Relaxed crystal structures

Ag24AuP7Te32 (P1), relaxed in r2SCAN+rVV10:
{"group": "P1", "cell": {"a": 13.3, "b": 13.525, "c": 13.668, "alpha": 116.35, "beta": 101.18, "gamma": 112.13}, "sites": [["Ag", "1a", 0.4253, 0.9257, 0.5004], ["Ag", "1a", 0.3366, 0.8966, 0.0716], ["Ag", "1a", 0.7458, 0.0698, 0.1596], ["Ag", "1a", 0.4553, 0.1478, 0.3221], ["Ag", "1a", 0.4707, 0.0772, 0.861], ["Ag", "1a", 0.2717, 0.1141, 0.1183], ["Ag", "1a", 0.8723, 0.9358, 0.0522], ["Ag", "1a", 0.7693, 0.7798, 0.4904], ["Ag", "1a", 0.1726, 0.0508, 0.6017], ["Ag", "1a", 0.0091, 0.1223, 0.8501], ["Ag", "1a", 0.925, 0.0618, 0.3326], ["Ag", "1a", 0.7022, 0.0769, 0.5866], ["Ag", "1a", 0.9258, 0.4902, 0.5878], ["Ag", "1a", 0.7646, 0.2754, -0.0113], ["Ag", "1a", 0.1921, 0.5617, 0.1048], ["Ag", "1a", 0.0067, 0.6193, 0.3397], ["Ag", "1a", 0.9234, 0.5563, 0.8309], ["Ag", "1a", 0.699, 0.577, 0.085], ["Ag", "1a", 0.4274, 0.4255, -0.0044], ["Ag", "1a", 0.3288, 0.3836, 0.5506], ["Ag", "1a", 0.7742, 0.5918, 0.6597], ["Ag", "1a", 0.449, 0.6095, 0.8049], ["Ag", "1a", 0.5032, 0.5958, 0.3667], ["Ag", "1a", 0.2786, 0.6008, 0.6169], ["Au", "1a", 0.0483, 0.7816, 0.7291], ["P", "1a", 0.6379, 0.391, 0.2426], ["P", "1a", 0.5659, 0.8192, 0.2483], ["P", "1a", 0.1258, 0.3826, 0.7399], ["P", "1a", 0.5632, 0.3147, 0.7435], ["P", "1a", 0.1255, 0.8865, 0.2422], ["P", "1a", 0.0761, 0.3239, 0.2415], ["P", "1a", 0.6375, 0.8938, 0.7464], ["Te", "1a", 0.4033, 0.2154, 0.7956], ["Te", "1a", 0.2501, 0.6153, 0.8165], ["Te", "1a", 0.0952, 0.6514, 0.5537], ["Te", "1a", 0.6271, 0.1888, 0.0902], ["Te", "1a", 0.5609, 0.9944, 0.2324], ["Te", "1a", 0.6444, 0.8685, 0.9181], ["Te", "1a", 0.2786, 0.9535, 0.9104], ["Te", "1a", 0.4325, 0.8556, 0.6649], ["Te", "1a", 0.9524, 0.2826, 0.3493], ["Te", "1a", 0.7902, 0.6041, 0.2988], ["Te", "1a", 0.5606, 0.6732, 0.0506], ["Te", "1a", 0.1375, 0.2214, 0.5652], ["Te", "1a", 0.0077, 0.9316, 0.6644], ["Te", "1a", 0.1808, 0.864, 0.4127], ["Te", "1a", 0.7668, 0.9427, 0.42], ["Te", "1a", 0.9118, 0.8328, 0.1811], ["Te", "1a", 0.957, 0.7907, 0.8839], ["Te", "1a", 0.7903, 0.1055, 0.8009], ["Te", "1a", 0.5601, 0.1683, 0.5477], ["Te", "1a", 0.1382, 0.723, 0.0676], ["Te", "1a", 0.0155, 0.434, 0.1571], ["Te", "1a", 0.1819, 0.363, 0.9128], ["Te", "1a", 0.7629, 0.4406, 0.9185], ["Te", "1a", 0.9126, 0.3329, 0.6694], ["Te", "1a", 0.4111, 0.7202, 0.3042], ["Te", "1a", 0.2425, 0.1209, 0.3164], ["Te", "1a", 0.0577, 0.136, 0.0629], ["Te", "1a", 0.6379, 0.696, 0.6006], ["Te", "1a", 0.5601, 0.4807, 0.7082], ["Te", "1a", 0.6744, 0.3761, 0.4212], ["Te", "1a", 0.2913, 0.4662, 0.4021], ["Te", "1a", 0.4373, 0.3624, 0.1676]]}

Ag24RhP7Te32 (P1), relaxed in r2SCAN+rVV10:
{"group": "P1", "cell": {"a": 13.585, "b": 13.372, "c": 13.321, "alpha": 115.56, "beta": 100.91, "gamma": 111.82}, "sites": [["Ag", "1a", 0.4253, 0.9257, 0.5004], ["Ag", "1a", 0.2909, 0.7729, 0.0108], ["Ag", "1a", 0.7164, 0.0631, 0.1318], ["Ag", "1a", 0.4845, 0.0737, 0.3737], ["Ag", "1a", 0.4489, 0.0566, 0.8731], ["Ag", "1a", 0.2689, 0.1313, 0.1155], ["Ag", "1a", 0.8887, 0.9174, 0.0318], ["Ag", "1a", 0.8215, 0.881, 0.5526], ["Ag", "1a", 0.2137, 0.0879, 0.5959], ["Ag", "1a", -0.0136, 0.1116, 0.8307], ["Ag", "1a", 0.9018, 0.0602, 0.2993], ["Ag", "1a", 0.8098, 0.1217, 0.6689], ["Ag", "1a", 0.8861, 0.4448, 0.5652], ["Ag", "1a", 0.8385, 0.392, 0.0624], ["Ag", "1a", 0.2272, 0.5912, 0.0961], ["Ag", "1a", -0.0043, 0.6173, 0.3474], ["Ag", "1a", 0.9012, 0.5746, 0.823], ["Ag", "1a", 0.8144, 0.6247, 0.1794], ["Ag", "1a", 0.4253, 0.423, -0.0046], ["Ag", "1a", 0.2849, 0.2782, 0.5046], ["Ag", "1a", 0.7185, 0.5485, 0.6285], ["Ag", "1a", 0.4918, 0.5844, 0.8754], ["Ag", "1a", 0.454, 0.5606, 0.3732], ["Ag", "1a", 0.2585, 0.6217, 0.6085], ["Rh", "1a", 0.0976, 0.8453, 0.763], ["P", "1a", 0.6404, 0.3802, 0.2569], ["P", "1a", 0.5715, 0.8148, 0.2514], ["P", "1a", 0.1435, 0.3877, 0.7518], ["P", "1a", 0.5651, 0.3124, 0.7494], ["P", "1a", 0.1439, 0.8873, 0.2493], ["P", "1a", 0.0772, 0.323, 0.2458], ["P", "1a", 0.637, 0.8821, 0.7585], ["Te", "1a", 0.4104, 0.2122, 0.8039], ["Te", "1a", 0.297, 0.5984, 0.8071], ["Te", "1a", 0.0657, 0.6454, 0.581], ["Te", "1a", 0.6559, 0.2247, 0.0784], ["Te", "1a", 0.5221, 0.9389, 0.1776], ["Te", "1a", 0.6559, 0.8352, 0.9219], ["Te", "1a", 0.2831, 0.941, 0.9384], ["Te", "1a", 0.4426, 0.8583, 0.6793], ["Te", "1a", 0.9253, 0.2801, 0.3259], ["Te", "1a", 0.7964, 0.6142, 0.3724], ["Te", "1a", 0.6178, 0.664, 0.1053], ["Te", "1a", 0.0925, 0.1957, 0.5516], ["Te", "1a", 0.0503, 0.9611, 0.6717], ["Te", "1a", 0.1906, 0.8617, 0.4227], ["Te", "1a", 0.7694, 0.981, 0.4234], ["Te", "1a", 0.9453, 0.8613, 0.2054], ["Te", "1a", 0.9241, 0.7775, 0.8116], ["Te", "1a", 0.7906, 0.1135, 0.864], ["Te", "1a", 0.6169, 0.1671, 0.6058], ["Te", "1a", 0.0953, 0.691, 0.052], ["Te", "1a", 0.0661, 0.4751, 0.1867], ["Te", "1a", 0.1912, 0.3582, 0.9226], ["Te", "1a", 0.7606, 0.4793, 0.9276], ["Te", "1a", 0.9496, 0.372, 0.7226], ["Te", "1a", 0.4183, 0.7197, 0.31], ["Te", "1a", 0.2972, 0.099, 0.3085], ["Te", "1a", 0.0666, 0.1385, 0.069], ["Te", "1a", 0.6541, 0.7195, 0.5861], ["Te", "1a", 0.5186, 0.4378, 0.675], ["Te", "1a", 0.6537, 0.3223, 0.4128], ["Te", "1a", 0.2704, 0.44, 0.4206], ["Te", "1a", 0.4487, 0.3642, 0.1811]]}

Ag24RuP7Te32 (Cm), relaxed in r2SCAN+rVV10:
{"group": "Cm", "cell": {"a": 20.786, "b": 17.144, "c": 14.473, "beta": 133.74}, "sites": [["Ag", "2a", 0, 0, 0], ["Ag", "2a", 0.0071, 0, 0.4758], ["Ag", "2a", 0.4422, 0, 0.9632], ["Ag", "2a", 0.4665, 0, 0.4911], ["Ag", "4b", 0.032, 0.3611, 0.3124], ["Ag", "4b", 0.0581, 0.0915, 0.8275], ["Ag", "4b", 0.0604, 0.3687, 0.8411], ["Ag", "4b", 0.065, 0.0876, 0.3645], ["Ag", "4b", 0.2358, 0.3752, 0.764], ["Ag", "4b", 0.2367, 0.3927, 0.272], ["Ag", "4b", 0.2595, 0.1431, 0.2854], ["Ag", "4b", 0.296, 0.1253, 0.8425], ["Ag", "4b", 0.3235, 0.2526, 0.5836], ["Ag", "4b", 0.3522, 0.2419, 0.1208], ["Ru", "2a", 0.7988, 0, 0.0538], ["P", "2a", 0.3183, 0, 0.0962], ["P", "2a", 0.3195, 0, 0.5818], ["P", "2a", 0.8044, 0, 0.5762], ["P", "4b", 0.4936, 0.2545, 0.519], ["P", "4b", 0.4954, 0.2532, 0.0103], ["Te", "2a", 0.2777, 0, 0.7096], ["Te", "2a", 0.2993, 0, 0.2478], ["Te", "2a", 0.47, 0, 0.1821], ["Te", "2a", 0.4767, 0, 0.6912], ["Te", "2a", 0.8211, 0, 0.7641], ["Te", "2a", 0.8273, 0, 0.2521], ["Te", "2a", 0.9431, 0, 0.6173], ["Te", "2a", 0.9536, 0, 0.1455], ["Te", "4b", 0.0134, 0.2256, 0.2], ["Te", "4b", 0.0621, 0.3692, 0.5283], ["Te", "4b", 0.0625, 0.3752, 0.0317], ["Te", "4b", 0.0862, 0.1371, 0.0379], ["Te", "4b", 0.0994, 0.1408, 0.5748], ["Te", "4b", 0.2176, 0.3823, 0.4412], ["Te", "4b", 0.2343, 0.1172, 0.4451], ["Te", "4b", 0.2352, 0.3679, 0.9521], ["Te", "4b", 0.2397, 0.1182, 0.9627], ["Te", "4b", 0.3424, 0.2565, 0.7972], ["Te", "4b", 0.3429, 0.2708, 0.3007], ["Te", "4b", 0.4965, 0.262, 0.6935]]}

Ag24RuP7Te32 (P1), relaxed in r2SCAN+rVV10:
{"group": "P1", "cell": {"a": 13.698, "b": 13.398, "c": 13.34, "alpha": 115.32, "beta": 101.06, "gamma": 112.72}, "sites": [["Ag", "1a", 0.4253, 0.9257, 0.5004], ["Ag", "1a", 0.2823, 0.7716, 0.008], ["Ag", "1a", 0.7244, 0.0625, 0.1387], ["Ag", "1a", 0.4877, 0.0743, 0.3754], ["Ag", "1a", 0.4552, 0.054, 0.8765], ["Ag", "1a", 0.2718, 0.1269, 0.1172], ["Ag", "1a", 0.8869, 0.9174, 0.0439], ["Ag", "1a", 0.8351, 0.9306, 0.583], ["Ag", "1a", 0.2184, 0.0812, 0.612], ["Ag", "1a", -0.003, 0.1284, 0.8497], ["Ag", "1a", 0.9031, 0.0644, 0.3215], ["Ag", "1a", 0.8358, 0.178, 0.718], ["Ag", "1a", 0.8825, 0.5437, 0.586], ["Ag", "1a", 0.8323, 0.3849, 0.0538], ["Ag", "1a", 0.2277, 0.5943, 0.0977], ["Ag", "1a", -0.0127, 0.6033, 0.3269], ["Ag", "1a", 1.0446, 0.6432, 0.8309], ["Ag", "1a", 0.8016, 0.6037, 0.1558], ["Ag", "1a", 0.4341, 0.4314, 0.0038], ["Ag", "1a", 0.2883, 0.279, 0.5029], ["Ag", "1a", 0.6842, 0.5501, 0.6206], ["Ag", "1a", 0.4965, 0.5875, 0.8904], ["Ag", "1a", 0.4615, 0.5646, 0.3755], ["Ag", "1a", 0.2704, 0.6164, 0.6117], ["Ru", "1a", 0.0708, 0.8166, 0.7502], ["P", "1a", 0.6417, 0.3828, 0.2584], ["P", "1a", 0.5729, 0.8258, 0.2595], ["P", "1a", 0.1506, 0.3846, 0.7477], ["P", "1a", 0.5726, 0.3154, 0.7564], ["P", "1a", 0.1436, 0.8926, 0.2607], ["P", "1a", 0.0779, 0.3162, 0.2444], ["P", "1a", 0.6412, 0.8869, 0.7628], ["Te", "1a", 0.4218, 0.2188, 0.8179], ["Te", "1a", 0.3059, 0.6026, 0.8131], ["Te", "1a", 0.0908, 0.66, 0.5727], ["Te", "1a", 0.6588, 0.2243, 0.0877], ["Te", "1a", 0.5186, 0.9398, 0.1752], ["Te", "1a", 0.6555, 0.8352, 0.9229], ["Te", "1a", 0.2708, 0.9352, 0.9255], ["Te", "1a", 0.4465, 0.8598, 0.6803], ["Te", "1a", 0.9345, 0.2806, 0.3321], ["Te", "1a", 0.7979, 0.615, 0.3623], ["Te", "1a", 0.6272, 0.6808, 0.1224], ["Te", "1a", 0.1032, 0.1877, 0.5549], ["Te", "1a", 0.0499, 0.9647, 0.6889], ["Te", "1a", 0.1906, 0.8586, 0.4288], ["Te", "1a", 0.7605, 1.0107, 0.444], ["Te", "1a", 0.9454, 0.8661, 0.2202], ["Te", "1a", 0.9085, 0.7521, 0.8195], ["Te", "1a", 0.8013, 0.1236, 0.8847], ["Te", "1a", 0.62, 0.1692, 0.6093], ["Te", "1a", 0.0895, 0.688, 0.0656], ["Te", "1a", 0.0629, 0.4615, 0.1771], ["Te", "1a", 0.1991, 0.3662, 0.9259], ["Te", "1a", 0.7775, 0.4825, 0.9194], ["Te", "1a", 0.9651, 0.3797, 0.6986], ["Te", "1a", 0.4185, 0.72, 0.3117], ["Te", "1a", 0.3021, 0.0997, 0.3123], ["Te", "1a", 0.0682, 0.1298, 0.0699], ["Te", "1a", 0.6649, 0.737, 0.5888], ["Te", "1a", 0.5148, 0.4386, 0.6864], ["Te", "1a", 0.6593, 0.3348, 0.4212], ["Te", "1a", 0.2751, 0.437, 0.4172], ["Te", "1a", 0.4501, 0.3638, 0.1824]]}

Ag3PTe4 (Pmn21), relaxed in r2SCANh:
{"group": "Pmn2_1", "cell": {"a": 8.742, "b": 7.62, "c": 7.294}, "sites": [["Ag", "2a", 0, 0.1458, 0], ["Ag", "4b", 0.2377, 0.3111, 0.4656], ["P", "2a", 0, 0.8197, 0.4838], ["Te", "2a", 0, 0.1191, 0.6122], ["Te", "2a", 0, 0.8078, 0.1439], ["Te", "4b", 0.2326, 0.6609, 0.5907]]}
